Relaxed surfaces of Sr7Sn10As12 (C2/m)

Miller indices refer to the conventional cell with roughly a = 52.2 Å, b = 4.2 Å, c = 7.3 Å, beta = 93.1°. A slab's termination, or an adsorbate's site, needn't be the most stable one. Unless it was free, the lattice is the bulk crystal's, which may come from another functional.

A (100) slab (12 As, 10 Sn and 7 Sr atoms), relaxed in r2SCAN+rVV10 with the first 17 atoms held:
29
Lattice="4.2487 0 0 0 7.3434 0 0 0 39.2196" pbc="T T F"
As 2.124 3.295 12.996
As 0 7.165 13.045
Sn 0 4.727 13.799
Sr 2.124 0.882 15.18
Sn 0 4.38 16.562
As 0 1.943 17.315
As 2.124 5.813 17.364
Sr 2.124 3.197 19.274
Sr 0 6.965 19.382
As 2.124 0.808 21.33
As 0 4.47 21.276
Sn 2.124 5.68 22.638
Sn 0 2.046 22.66
Sn 2.124 3.247 24.892
Sn 0 6.917 24.881
As 2.124 0.796 26.237
As 0 4.472 26.241
Sn 0 7.048 7.648
Sn 2.124 3.441 7.678
As 2.124 0.957 9.018
As 0 4.637 9.1
Sr 0 2.14 10.964
Sr 2.124 5.912 11.077
Sr 0 2.019 28.204
Sr 2.124 5.693 28.206
As 2.124 3.243 30.164
As 0 6.915 30.166
Sn 2.124 0.796 31.564
Sn 0 4.466 31.563

A (511) slab (48 As, 40 Sn and 28 Sr atoms), relaxed in r2SCAN+rVV10:
116
Lattice="8.4839 0 0 4.1119 27.8555 0 0 0 29.6751" pbc="T T F"
Sn 8.38 3.642 8.077
Sn 4.145 3.659 8.078
As 2.03 1.929 8.415
As 6.252 1.92 8.421
Sr 12.505 27.521 8.707
Sr 8.242 27.519 8.792
Sn 4.138 12.757 9.041
As 10.312 25.275 8.991
Sn 8.381 12.767 9.064
As 6.191 25.239 9.145
As 2.016 11.035 9.407
As 6.261 11.039 9.411
Sr 8.307 22.899 9.644
Sn 4.179 21.374 9.732
Sr 4.141 8.776 9.776
Sr 8.38 8.776 9.775
Sn 3.967 24.166 9.77
As 6.385 20.257 9.98
As 2.019 6.553 10.142
As 6.262 6.553 10.143
As 10.362 20.188 10.071
Sr 8.336 17.806 10.548
Sr 4.195 17.934 10.616
Sn 4.14 4.962 10.786
Sn 8.383 4.96 10.784
Sn 2.008 2.202 11.143
Sn 6.275 2.203 11.145
As 6.248 15.653 11.074
As 10.506 15.697 11.06
Sn 4.115 14.093 11.74
As 4.142 0.521 11.786
As 8.383 0.483 11.771
Sn 8.394 14.113 11.767
Sn 2.017 11.37 12.125
Sn 6.259 11.376 12.132
Sr 10.335 26.039 12.088
Sr 6.163 26.077 12.165
As 4.075 23.704 12.535
As 8.196 23.786 12.607
Sn 10.525 19.994 12.747
As 4.139 9.68 12.77
As 8.38 9.681 12.771
Sr 2.02 7.402 13.134
Sr 6.261 7.401 13.134
Sr 6.23 21.337 13.108
As 4.141 5.106 13.532
As 8.386 5.106 13.532
As 8.249 18.838 13.506
Sn 10.306 22.653 13.482
As 4.2 18.908 13.574
Sr 6.191 16.564 14.049
Sr 10.541 16.604 14.064
Sn 2.021 3.405 14.18
Sn 6.264 3.412 14.178
Sn 4.163 0.891 14.516
Sn 8.373 0.89 14.503
As 4.132 14.266 14.496
As 8.371 14.317 14.523
Sn 1.996 12.599 15.16
Sn 6.269 12.6 15.172
As 10.384 27.028 15.152
As 6.139 27.079 15.179
Sn 4.138 10.085 15.495
Sn 8.378 10.078 15.497
Sr 8.213 24.741 15.611
Sr 4.08 24.781 15.626
As 2.018 8.384 16.143
As 6.257 8.384 16.143
As 6.071 22.437 16.101
Sn 8.449 18.692 16.193
As 10.505 22.507 16.169
Sr 4.14 6.088 16.541
Sr 8.382 6.088 16.541
Sr 4.041 20.009 16.567
As 2.02 3.81 16.905
As 6.263 3.809 16.904
Sn 8.23 21.351 16.928
As 6.196 17.641 17.14
As 10.559 17.559 17.068
Sn 8.383 2.113 17.543
Sr 4.108 15.268 17.51
Sn 4.142 2.119 17.55
Sr 8.42 15.306 17.587
As 2.017 12.969 17.889
As 6.26 13.006 17.904
Sn 10.361 27.232 17.908
Sn 6.156 27.252 17.935
Sn 4.151 11.288 18.532
Sn 8.368 11.287 18.53
As 8.249 25.648 18.615
As 4.023 25.692 18.601
Sn 2.019 8.528 18.889
Sn 6.26 8.529 18.891
Sr 6.076 23.411 19.059
Sr 10.419 23.54 19.127
As 4.14 6.936 19.533
As 8.381 6.937 19.533
As 8.392 21.157 19.604
As 3.886 21.088 19.695
Sr 2.018 4.714 19.9
Sr 6.262 4.714 19.9
Sn 6.304 17.179 19.905
Sn 6.092 19.971 19.943
Sr 10.448 18.447 20.031
As 4.143 2.454 20.269
As 8.382 2.451 20.264
As 4.08 16.106 20.53
Sn 2.021 0.732 20.634
Sn 6.262 0.722 20.611
As 8.443 16.071 20.684
Sr 10.513 13.826 20.883
Sr 6.25 13.824 20.968
As 4.129 11.561 21.26
As 8.391 11.569 21.255
Sn 2.014 9.831 21.597
Sn 6.263 9.848 21.598

A (911) slab (48 As, 40 Sn and 28 Sr atoms), relaxed in r2SCAN+rVV10:
116
Lattice="8.4839 0 0 -0.1166 31.2336 0 0 0 25.9785" pbc="T T F"
Sn 6.29 11.688 7.672
Sr 1.957 8.103 8.106
As 4.123 5.917 8.196
As 8.352 5.865 8.178
Sr 6.299 8.194 8.249
As 3.996 10.487 8.174
As -0.001 10.553 8.165
As 3.977 15.601 8.348
Sn 2.015 4.186 8.405
Sn 6.215 4.176 8.357
Sr 1.949 13.157 8.421
As 1.877 26.39 8.371
As 6.12 26.392 8.37
Sr 3.998 28.584 8.442
Sr 8.239 28.584 8.443
As 8.283 15.54 8.487
Sr 6.14 17.784 8.476
Sn 8.24 24.649 8.511
Sn 3.999 24.651 8.511
Sr 1.873 17.749 8.559
As 1.875 30.893 8.588
As 6.119 30.893 8.594
Sn 4.113 1.423 8.654
Sn 8.356 1.427 8.651
As 3.991 20.095 8.704
As 8.257 20.105 8.699
Sn 6.12 21.844 8.742
Sn 1.885 21.859 8.749
Sn 6.089 14.246 8.885
Sn 4.168 9.735 10.732
As 6.232 3.764 11.21
As 1.986 3.811 11.261
Sr 8.301 6.12 11.257
Sr 4.154 6.157 11.312
As 1.877 8.467 11.261
As 3.998 24.221 11.35
Sn 1.875 30.659 11.318
Sn 6.117 30.662 11.322
As 6.298 8.475 11.365
Sr 8.28 10.961 11.417
Sn 4.011 19.848 11.434
Sn 8.231 19.85 11.433
As 8.239 24.221 11.35
As 1.826 13.414 11.517
As 6.164 13.41 11.515
Sr 3.959 15.691 11.507
Sr 1.876 26.522 11.452
Sr 6.118 26.523 11.451
Sn 4.092 2.084 11.575
Sn 8.366 2.078 11.581
Sr 8.273 15.702 11.598
As 3.996 28.87 11.593
As 8.237 28.87 11.594
As 1.877 18.089 11.7
As 6.123 18.061 11.687
Sn 1.876 22.493 11.682
Sn 6.118 22.492 11.679
Sn 3.931 12.108 12.139
Sn 2.058 7.714 13.839
As 4.112 1.733 14.278
As 8.35 1.761 14.291
Sn 3.996 28.563 14.297
Sn 8.238 28.563 14.299
Sr 6.199 4.12 14.38
Sn 1.896 17.738 14.403
Sn 6.106 17.744 14.397
As 1.876 22.186 14.386
As 6.119 22.186 14.385
Sr 2.03 4.131 14.471
As 4.163 6.408 14.461
As 8.309 6.413 14.463
Sr 3.996 24.534 14.527
Sr 8.238 24.533 14.527
Sn 1.861 31.208 14.544
Sn 6.125 31.206 14.546
Sr 6.192 8.861 14.561
As 8.175 11.347 14.613
As 1.874 26.835 14.629
As 6.117 26.835 14.628
As 4.111 11.355 14.718
Sr 1.835 13.665 14.667
Sr 6.171 13.702 14.721
As 4.003 16.011 14.718
Sn 3.997 20.397 14.66
Sn 8.239 20.394 14.657
As 8.241 16.058 14.769
Sn 1.821 10.087 15.247
Sn 8.384 5.576 17.094
Sn 3.987 29.197 17.23
Sn 8.236 29.212 17.237
Sn 1.876 18.399 17.324
Sn 6.117 18.395 17.327
As 1.881 30.961 17.274
As 6.099 30.951 17.279
Sr 4.116 2.073 17.42
As 3.997 20.163 17.39
As 8.237 20.163 17.385
Sr 8.332 2.038 17.503
As 6.189 4.282 17.491
Sr 1.874 22.472 17.536
Sr 6.117 22.472 17.535
Sn 1.874 26.405 17.467
Sn 6.116 26.406 17.467
As 2.011 4.221 17.631
Sr 4.04 6.665 17.557
Sn 3.974 15.636 17.574
Sn 8.258 15.646 17.621
As 3.995 24.665 17.608
As 8.237 24.664 17.608
Sr 8.173 11.629 17.73
As 1.992 9.335 17.805
As 5.99 9.269 17.813
As 1.866 13.905 17.783
As 6.12 13.957 17.8
Sr 4.032 11.719 17.872
Sn 8.183 8.134 18.306

A (60-1) slab (24 As, 20 Sn and 14 Sr atoms), relaxed in r2SCAN+rVV10:
58
Lattice="4.2487 0 0 2.1243 33.2248 0 0 0 26.1711" pbc="T T F"
As 2.124 11.607 7.717
Sn 4.249 9.842 7.919
Sr 4.249 13.745 7.992
As 2.124 16.073 8.376
Sn 4.249 17.812 8.567
Sn 2.124 20.66 8.562
As 4.249 22.412 8.557
Sr 2.124 24.601 8.803
As 4.249 26.903 9.143
Sr 2.124 2.274 9.415
Sn 2.124 28.659 9.368
Sn 4.249 31.455 9.403
As 2.124 33.153 9.364
As 4.249 4.56 9.597
Sr 2.124 6.869 10.316
As 4.249 9.16 10.559
Sr 2.124 11.335 10.771
Sn 2.124 15.587 11.074
As 4.249 13.8 11.178
As 2.124 19.994 11.349
Sn 4.249 18.238 11.536
Sr 4.249 22.287 11.635
Sn 4.249 26.438 11.842
Sn 4.249 3.696 11.997
As 2.124 24.628 11.966
As 4.249 30.792 12.159
Sn 2.124 29.076 12.345
Sr 2.124 33.125 12.493
As 2.124 2.167 12.616
As 2.124 6.955 13.555
Sr 4.249 9.221 13.678
Sn 4.249 13.271 13.827
As 2.124 11.555 14.012
Sn 4.249 5.425 14.174
As 4.249 17.719 14.205
Sn 2.124 15.908 14.329
Sr 2.124 20.059 14.536
Sn 2.124 24.108 14.635
As 4.249 22.352 14.822
As 2.124 28.546 14.993
Sn 4.249 26.76 15.097
Sr 4.249 31.011 15.4
As 2.124 33.187 15.612
Sr 2.124 2.253 15.855
As 4.249 4.561 16.574
Sr 2.124 6.848 16.756
As 4.249 9.194 16.807
Sn 2.124 10.891 16.769
Sn 4.249 13.687 16.803
As 2.124 15.443 17.028
Sr 4.249 17.745 17.368
As 2.124 19.935 17.614
Sn 4.249 21.686 17.609
Sn 2.124 24.534 17.604
As 4.249 26.273 17.795
Sr 2.124 28.602 18.179
Sn 2.124 32.504 18.252
As 4.249 30.739 18.454

A (20-1) slab (48 As, 40 Sn and 28 Sr atoms), relaxed in r2SCAN+rVV10:
116
Lattice="8.4973 0 0 2.1243 26.7106 0 0 0 29.7179" pbc="T T F"
As 2.095 23.28 8.117
As 6.403 23.28 8.118
Sr 4.249 25.327 8.177
Sn 4.249 16.035 8.314
Sn 8.497 16.037 8.319
Sn 4.243 6.947 8.599
Sn 8.503 6.947 8.599
As 2.124 14.368 8.877
As 6.373 14.368 8.877
Sr 4.249 21.201 9.022
Sr 8.497 21.228 8.995
As 2.125 5.27 9.167
As 6.373 5.287 9.162
Sr 4.249 12.194 9.564
Sr 8.497 12.194 9.564
Sr 4.266 3.178 9.895
Sr 8.48 3.178 9.895
As 2.119 19.167 9.97
As 6.378 19.167 9.97
As 2.124 10.048 10.236
As 6.373 10.046 10.235
As 2.125 0.9 10.384
As 6.373 0.934 10.414
Sn 2.091 23.705 10.612
Sn 6.406 23.705 10.612
Sn 4.249 17.708 10.805
Sn 8.497 17.708 10.815
Sn 4.248 8.574 11.111
Sn 8.498 8.574 11.111
Sn 2.123 15.083 11.518
Sn 6.374 15.083 11.518
Sn 6.419 26.372 11.557
Sn 10.577 26.373 11.557
Sn 2.124 5.905 11.855
Sn 6.373 5.903 11.853
As 4.249 22.741 11.962
As 8.497 22.727 11.969
As 4.249 13.5 12.402
As 8.497 13.499 12.402
As 4.244 4.305 12.722
As 8.502 4.305 12.722
Sr 2.133 20.535 12.764
Sr 6.365 20.535 12.764
Sr 2.125 11.307 13.08
Sr 6.373 11.307 13.079
Sr 2.124 2.02 13.425
Sr 6.373 2.038 13.438
As 4.249 18.292 13.484
As 8.497 18.302 13.495
As 4.249 9.1 13.801
As 8.497 9.1 13.801
As 2.127 26.554 14.126
As 6.371 26.553 14.126
Sn 2.121 16.72 14.36
Sn 6.376 16.72 14.36
Sn 2.124 7.516 14.686
Sn 6.373 7.514 14.688
Sr 4.249 24.253 14.838
Sr 8.497 24.262 14.88
Sn 4.249 14.291 15.03
Sn 8.497 14.288 15.031
Sn 4.246 5.084 15.358
Sn 8.5 5.084 15.358
As 2.122 21.961 15.591
As 6.375 21.962 15.592
As 2.125 12.704 15.917
As 6.372 12.705 15.917
As 2.124 3.503 16.223
As 6.373 3.512 16.234
Sr 4.249 19.766 16.28
Sr 8.497 19.784 16.293
Sr 4.249 10.498 16.639
Sr 8.497 10.498 16.638
Sr 4.257 1.269 16.954
Sr 8.489 1.269 16.954
As 2.12 17.499 16.996
As 6.377 17.499 16.996
As 2.124 8.306 17.316
As 6.373 8.305 17.316
As 4.249 25.788 17.749
As 8.497 25.774 17.756
Sn 4.249 15.902 17.865
Sn 8.497 15.9 17.863
Sn 4.248 6.721 18.2
Sn 8.498 6.721 18.2
Sn 2.169 22.142 18.161
Sn 6.327 22.143 18.161
Sn 2.124 13.23 18.607
Sn 6.373 13.23 18.607
Sn 2.124 4.096 18.903
Sn 6.373 4.096 18.913
Sn 2.158 24.81 19.106
Sn 6.339 24.81 19.106
As 4.248 20.871 19.304
As 8.497 20.905 19.334
As 4.249 11.758 19.483
As 8.497 11.757 19.482
As 4.244 2.637 19.748
As 8.502 2.638 19.748
Sr 2.141 18.627 19.823
Sr 6.355 18.627 19.823
Sr 2.124 9.61 20.154
Sr 6.373 9.61 20.154
As 4.248 16.517 20.556
As 8.497 16.534 20.551
Sr 2.124 0.576 20.723
Sr 6.373 0.604 20.696
As 4.248 7.436 20.841
As 8.498 7.437 20.841
Sn 2.118 14.858 21.119
Sn 6.379 14.857 21.119
Sn 2.124 5.767 21.399
Sn 6.373 5.769 21.404
Sr 8.497 23.188 21.541
As 2.154 25.235 21.6
As 6.343 25.235 21.6

A (80-1) slab (36 As, 30 Sn and 21 Sr atoms), relaxed in r2SCAN+rVV10:
87
Lattice="4.2487 0 0 2.1243 38.2215 0 0 0 29.7869" pbc="T T F"
Sn 2.124 15.795 7.687
Sn 2.124 2.457 7.9
As 4.249 17.521 7.941
As 4.249 4.209 8.136
Sn 4.249 27.451 8.085
As 2.124 29.224 8.142
Sr 2.124 19.753 8.369
Sr 2.124 6.316 8.678
Sr 4.249 31.295 8.734
As 4.249 22.025 8.929
As 4.249 8.555 9.361
As 2.124 33.538 9.454
Sn 2.124 10.24 9.795
Sn 4.249 35.218 9.851
Sr 2.124 24.21 9.955
Sn 4.249 12.927 10.24
Sn 2.124 37.925 10.344
As 2.124 14.699 10.388
As 2.124 1.482 10.614
As 4.249 26.422 10.621
Sr 4.249 16.94 10.944
Sr 4.249 3.675 11.141
Sn 4.249 20.761 11.14
Sr 2.124 28.545 11.126
As 2.124 19.181 11.604
As 2.124 5.91 11.828
As 4.249 30.872 11.9
Sn 4.249 7.703 11.974
Sn 2.124 32.642 12.058
Sn 2.124 10.263 12.809
As 4.249 12.027 12.916
Sn 4.249 35.197 12.877
As 2.124 36.997 12.988
As 2.124 23.869 13.152
Sr 2.124 14.382 13.506
Sn 4.249 22.251 13.489
Sr 2.124 1.022 13.658
Sr 4.249 26.061 13.673
As 4.249 16.598 14.058
As 4.249 3.276 14.324
As 2.124 28.303 14.414
Sn 2.124 5.109 14.454
Sn 4.249 30.103 14.533
Sr 2.124 18.814 14.893
Sn 4.249 7.525 15.253
Sn 2.124 32.52 15.333
As 2.124 9.326 15.373
As 4.249 34.353 15.463
As 4.249 21.031 15.729
Sr 4.249 11.567 16.114
Sr 2.124 36.606 16.129
Sn 4.249 15.377 16.298
Sr 2.124 23.246 16.281
As 2.124 13.759 16.635
As 2.124 0.631 16.799
Sn 4.249 2.431 16.909
As 4.249 25.601 16.871
Sn 2.124 27.365 16.978
Sn 2.124 4.986 17.729
Sn 4.249 29.925 17.813
As 4.249 6.756 17.887
As 2.124 31.719 17.959
As 2.124 18.447 18.182
Sn 4.249 16.867 18.647
Sr 4.249 33.954 18.646
Sr 2.124 9.083 18.661
Sr 4.249 20.689 18.843
As 4.249 11.206 19.166
As 2.124 36.146 19.172
As 2.124 22.929 19.399
Sn 4.249 37.925 19.443
Sn 4.249 24.701 19.547
Sr 2.124 13.418 19.832
Sn 4.249 2.411 19.935
Sn 2.124 27.389 19.992
As 2.124 4.09 20.333
As 4.249 29.073 20.426
As 4.249 15.603 20.858
Sr 4.249 6.333 21.053
Sr 2.124 31.313 21.109
Sr 2.124 17.876 21.418
As 2.124 8.404 21.645
Sn 4.249 10.177 21.702
As 4.249 33.419 21.651
As 4.249 20.108 21.845
Sn 2.124 35.172 21.887
Sn 2.124 21.834 22.1

A (30-1) slab (48 As, 40 Sn and 28 Sr atoms), relaxed in r2SCAN+rVV10:
116
Lattice="4.2487 0 0 0 55.5201 0 0 0 29.6194" pbc="T T F"
Sn 0 13.9 8.093
Sn 0 41.43 8.178
As 2.124 12.176 8.439
Sn 0 3.7 8.533
As 2.124 39.719 8.565
Sr 0 9.934 8.804
Sr 0 37.339 8.872
Sn 0 50.654 8.909
Sn 0 23.057 9.048
As 2.124 7.692 9.076
As 2.124 48.922 9.274
As 2.124 21.317 9.363
As 2.124 35.191 9.365
Sr 0 19.059 9.732
Sr 0 46.678 9.688
As 2.124 2.594 9.791
Sr 0 32.96 9.869
Sn 0 6.265 9.958
As 2.124 30.508 9.954
As 2.124 16.832 10.115
As 2.124 44.466 10.128
Sr 0 0.344 10.296
Sr 0 28.28 10.476
Sn 0 15.246 10.779
Sn 0 42.892 10.82
As 2.124 53.604 10.753
As 2.124 26.023 11.073
Sn 2.124 12.469 11.167
Sn 2.124 40.144 11.244
Sn 0 52.09 11.55
Sn 0 24.457 11.71
As 0 10.781 11.792
As 0 38.493 11.919
Sn 2.124 49.347 11.973
Sn 2.124 21.674 12.073
Sr 2.124 8.406 12.161
Sr 2.124 36.209 12.27
Sn 2.124 30.389 12.503
As 0 6.195 12.567
As 0 19.975 12.72
As 0 47.67 12.657
Sr 2.124 3.851 12.826
As 0 34.009 12.882
As 0 1.485 13.137
Sr 2.124 17.704 13.1
Sr 2.124 45.41 13.09
As 0 15.41 13.52
As 0 29.161 13.608
As 0 43.122 13.562
Sr 2.124 54.73 13.68
Sn 2.124 32.76 13.934
Sr 2.124 26.927 14.076
Sn 2.124 13.717 14.185
Sn 2.124 41.448 14.261
As 0 52.377 14.284
Sn 0 11.199 14.503
As 0 24.591 14.454
Sn 0 38.921 14.629
Sn 2.124 50.721 14.99
Sn 2.124 22.923 15.116
As 2.124 9.531 15.166
As 2.124 37.265 15.336
Sn 0 20.405 15.434
Sn 0 48.195 15.358
Sr 0 7.195 15.543
Sn 0 1.362 15.686
Sr 0 34.912 15.939
As 2.124 4.961 16.011
As 2.124 18.712 16.099
As 2.124 46.521 16.058
Sr 0 16.418 16.52
As 2.124 32.637 16.483
Sr 0 44.233 16.53
As 2.124 0.113 16.738
Sr 0 30.271 16.793
As 2.124 14.147 16.9
As 2.124 41.973 16.962
Sn 0 3.733 17.116
As 2.124 27.927 17.052
Sr 0 53.433 17.35
Sn 0 12.448 17.547
Sr 0 25.716 17.458
Sn 0 40.295 17.646
As 2.124 51.15 17.7
As 2.124 23.341 17.828
Sn 2.124 9.665 17.909
Sn 2.124 37.552 18.069
Sn 0 49.498 18.375
As 0 8.099 18.546
Sn 0 21.653 18.452
Sn 2.124 18.876 18.84
Sn 2.124 46.751 18.8
As 0 36.039 18.866
Sr 2.124 5.843 19.144
Sr 2.124 33.778 19.323
As 0 17.29 19.504
As 0 45.177 19.491
As 0 3.615 19.665
Sn 2.124 27.857 19.662
Sr 2.124 1.162 19.751
As 0 31.528 19.829
Sr 2.124 15.063 19.888
Sr 2.124 42.964 19.931
As 0 12.805 20.256
As 0 40.72 20.346
As 0 54.451 20.254
As 0 26.43 20.544
Sn 2.124 11.065 20.572
Sn 2.124 38.988 20.711
Sr 2.124 52.303 20.747
Sr 2.124 24.189 20.815
Sn 2.124 30.423 21.087
As 0 49.923 21.055
As 0 21.946 21.18
Sn 2.124 48.212 21.441
Sn 2.124 20.222 21.527

A (20-1) slab (24 As, 20 Sn and 14 Sr atoms), relaxed in r2SCAN+rVV10:
58
Lattice="4.2487 0 0 2.1243 26.7106 0 0 0 29.4318" pbc="T T F"
Sn 2.124 26.498 8.086
Sn 2.124 16.9 8.165
As 4.249 24.793 8.295
Sn 2.124 7.535 8.479
As 4.249 15.232 8.767
Sr 2.124 22.51 8.944
As 4.249 5.872 9.061
Sr 2.124 13.031 9.435
Sr 2.124 3.563 9.621
As 4.249 20.193 9.593
As 4.249 10.85 10.09
As 4.249 1.386 10.289
Sn 2.124 18.755 10.552
Sn 2.124 9.352 10.931
Sr 4.249 25.962 11.208
Sn 4.249 15.957 11.404
Sn 4.249 6.616 11.681
As 2.124 23.648 11.726
As 2.124 14.355 12.27
Sr 4.249 21.449 12.448
As 2.124 5.029 12.538
Sr 4.249 12.128 12.941
Sr 4.249 2.848 13.153
As 2.124 19.238 13.314
As 2.124 9.88 13.644
As 2.124 0.77 14.002
Sn 4.249 17.661 14.2
Sn 2.124 23.778 14.245
Sn 4.249 8.285 14.521
Sn 2.124 15.154 14.911
Sn 2.124 5.779 15.231
Sn 2.124 26.372 15.187
As 4.249 22.669 15.43
As 4.249 13.56 15.788
As 4.249 4.202 16.117
Sr 2.124 20.591 16.279
Sr 2.124 11.312 16.491
As 4.249 18.411 16.894
Sr 2.124 1.991 16.983
As 4.249 9.085 17.162
As 2.124 26.502 17.706
Sn 2.124 16.824 17.751
Sn 2.124 7.483 18.028
Sr 4.249 24.188 18.224
Sn 4.249 14.088 18.501
Sn 4.249 4.684 18.879
As 2.124 22.054 19.143
As 2.124 12.589 19.341
As 2.124 3.247 19.839
Sr 4.249 19.877 19.811
Sr 4.249 10.409 19.996
As 2.124 17.568 20.371
Sr 4.249 0.93 20.488
As 2.124 8.208 20.665
Sn 4.249 15.905 20.953
As 4.249 25.357 21.137
Sn 4.249 6.539 21.266
Sn 2.124 23.653 21.345

A (50-1) slab (48 As, 40 Sn and 28 Sr atoms), relaxed in r2SCAN+rVV10:
116
Lattice="4.2487 0 0 0 62.1558 0 0 0 26.4284" pbc="T T F"
Sn 0 56.974 7.008
As 2.124 51.039 8.109
Sr 0 53.377 8.14
As 2.124 55.656 8.098
As 2.124 24.757 8.431
Sr 0 22.479 8.475
Sn 0 49.374 8.471
As 2.124 60.756 8.519
As 0 9.44 8.609
As 2.124 20.156 8.612
As 0 40.347 8.58
Sr 2.124 42.549 8.602
Sr 0 0.792 8.702
Sn 2.124 7.695 8.728
Sr 2.124 11.632 8.704
As 0 44.867 8.706
Sn 0 18.469 8.778
Sr 0 31.592 8.79
Sn 2.124 38.607 8.778
Sn 2.124 46.637 8.753
As 2.124 3.109 8.874
Sn 0 4.861 8.929
As 0 13.948 8.877
Sr 0 27.181 8.87
As 2.124 29.452 8.855
Sn 2.124 15.715 8.968
Sn 0 59.12 9.021
As 2.124 34.034 9.053
Sn 0 35.777 9.057
Sn 2.124 24.094 10.894
Sr 2.124 51.494 11.2
As 0 53.804 11.175
As 0 49.089 11.309
Sr 2.124 56.177 11.325
Sn 0 44.705 11.439
Sn 2.124 2.82 11.605
As 2.124 7.227 11.56
Sn 0 13.683 11.601
As 0 18.042 11.586
As 2.124 38.262 11.613
As 0 58.522 11.577
Sr 0 9.532 11.689
Sr 2.124 20.399 11.731
As 0 22.667 11.726
Sr 0 40.565 11.655
As 2.124 42.917 11.748
Sn 2.124 47.394 11.657
Sr 2.124 60.728 11.653
As 0 1.044 11.84
Sn 2.124 33.899 11.775
Sn 0 5.491 11.869
As 2.124 11.888 11.859
Sn 2.124 16.343 11.904
Sr 2.124 29.787 11.896
As 0 27.536 12.044
Sn 0 36.538 11.969
As 0 32.145 12.08
Sn 2.124 26.088 12.802
Sn 0 53.116 13.626
As 2.124 47.06 14.349
As 2.124 51.669 14.384
Sn 0 0.705 14.525
Sn 2.124 42.667 14.459
Sr 0 49.418 14.532
As 0 5.16 14.569
Sn 2.124 11.557 14.56
As 2.124 16.005 14.588
Sr 2.124 7.517 14.74
As 0 36.288 14.68
Sn 0 45.305 14.653
As 2.124 56.537 14.702
Sr 0 58.806 14.697
Sn 2.124 3.366 14.828
Sn 0 14.228 14.824
Sr 0 18.476 14.775
Sn 0 31.81 14.771
Sr 2.124 38.639 14.773
As 0 40.942 14.816
As 2.124 61.163 14.842
As 0 9.822 14.868
As 2.124 20.683 14.851
Sn 2.124 34.499 14.99
Sr 0 23.028 15.103
As 2.124 30.115 15.12
Sr 0 27.71 15.228
As 2.124 25.401 15.253
Sn 0 55.111 15.535
Sn 2.124 20.085 17.407
Sn 2.124 43.428 17.371
As 0 45.171 17.376
Sn 0 1.334 17.46
Sn 2.124 12.188 17.499
As 2.124 3.101 17.552
As 0 13.94 17.554
Sr 2.124 47.613 17.638
As 0 49.753 17.573
Sr 2.124 52.023 17.558
Sr 0 5.416 17.724
Sn 0 9.354 17.7
Sr 2.124 16.256 17.726
Sn 0 32.567 17.675
As 2.124 34.337 17.722
Sn 0 40.598 17.65
Sn 2.124 60.736 17.651
As 2.124 7.609 17.819
Sr 0 36.656 17.827
As 2.124 38.858 17.848
As 0 59.049 17.816
As 0 18.448 17.909
Sn 2.124 29.831 17.958
As 0 54.448 17.997
Sr 2.124 56.726 17.954
As 0 23.548 18.331
Sr 2.124 25.827 18.288
As 0 28.166 18.32
Sn 2.124 22.23 19.42

A (910) slab (48 As, 40 Sn and 28 Sr atoms), relaxed in r2SCAN+rVV10:
116
Lattice="7.3434 0 0 -1.3948 32.3049 0 0 0 28.7332" pbc="T T F"
As 0.01 4.858 7.746
As 6.119 15.752 7.854
As 4.719 27.259 8.006
Sn 5.614 29.961 8.151
Sr 5.955 2.144 8.257
Sn 5.79 8.825 8.277
Sr 4.717 13.099 8.434
Sn 4.576 19.782 8.353
Sr 3.404 24.376 8.454
As 3.489 31.539 8.635
Sn 5.229 5.801 8.895
As 3.559 10.15 8.938
As 2.364 21.168 8.941
Sn 4.024 16.761 9.017
Sr 2.217 28.708 9.291
As 3.594 3.652 9.458
As 2.373 14.617 9.58
As 1.14 25.711 9.641
Sn 2.394 7.799 9.793
Sn 1.176 18.827 9.842
Sr 2.476 0.669 9.944
Sn 6.041 26.296 10.006
Sr 1.205 11.725 10.137
Sn 1.12 4.698 10.162
Sr 0.057 22.827 10.23
Sn -0.107 15.678 10.266
As -0.268 30.201 10.547
As -0.115 8.856 10.654
As 6.022 19.852 10.73
As -0.035 2.326 11.088
As 6.057 13.295 11.232
As 4.728 24.266 11.252
Sr 4.61 31.749 11.525
Sn 6.066 6.588 11.678
Sr 4.797 10.446 11.747
Sn 4.872 17.592 11.78
Sr 3.542 21.408 11.773
Sn 4.829 3.399 11.913
Sn 5.798 28.309 11.884
Sn 3.581 14.383 12.053
As 3.35 28.997 12.245
As 3.577 7.611 12.359
As 2.361 18.561 12.419
Sr 2.283 26.038 12.625
As 3.588 1.112 12.852
As 2.354 12.067 12.989
As 1.212 23.066 13.09
Sn 2.363 5.265 13.205
Sn 1.13 16.25 13.327
Sr 1.013 30.569 13.408
Sr 1.144 9.22 13.503
Sn 6.112 23.687 13.487
Sn 1.135 2.201 13.601
Sr -0.025 20.23 13.621
Sn -0.091 13.191 13.737
As -0.068 6.365 14.102
As -0.123 27.748 14.076
As 6.059 17.337 14.23
As 5.838 32.185 14.503
As 6.016 10.854 14.631
As 4.677 21.775 14.657
Sn 6.04 4.027 14.997
Sn 4.813 15.017 15.133
Sr 4.579 29.293 15.112
Sr 4.804 7.998 15.23
Sn 5.786 25.835 15.246
Sr 3.541 18.953 15.325
Sn 4.818 0.968 15.406
Sn 3.586 11.953 15.528
As 3.342 26.457 15.643
As 3.594 5.151 15.744
As 2.361 16.106 15.881
Sr 2.271 23.485 16.108
As 2.193 30.962 16.314
As 2.372 9.607 16.374
As 1.204 20.526 16.488
Sn 2.368 2.836 16.68
Sn 1.119 13.819 16.82
Sn 6.099 21.214 16.849
Sr 1.152 6.772 16.986
Sr 1.011 28.115 16.96
Sn -0.319 31.931 16.953
Sn -0.117 10.63 17.055
Sr -0.056 17.774 17.209
As -0.108 3.923 17.501
As -0.174 25.257 17.482
As 5.984 14.892 17.645
As 5.876 29.671 18.003
As 6.063 8.362 18.079
As 4.821 19.322 18.186
Sn 6.055 1.54 18.467
Sr 4.497 26.696 18.503
Sr 4.743 5.493 18.596
Sn 4.829 12.52 18.571
Sn 5.856 23.227 18.727
Sr 3.473 16.549 18.789
Sn 3.555 9.419 18.94
Sn 3.378 30.696 18.891
As 3.414 23.812 19.092
As 3.576 2.601 19.153
As 2.354 13.566 19.275
Sr 2.337 20.815 19.442
Sn 1.925 0.457 19.716
As 2.389 7.068 19.796
Sn 0.719 11.417 19.838
As 2.189 28.355 19.792
As 1.065 17.984 20.098
Sr 1.231 4.119 20.299
Sr 1.15 25.147 20.28
Sn -0.022 29.741 20.38
Sn 0.159 8.393 20.457
Sr -0.007 15.074 20.476
Sn 6.284 19.562 20.582
As -0.165 22.264 20.728
As 7.173 1.466 20.879
As 5.939 12.36 20.987
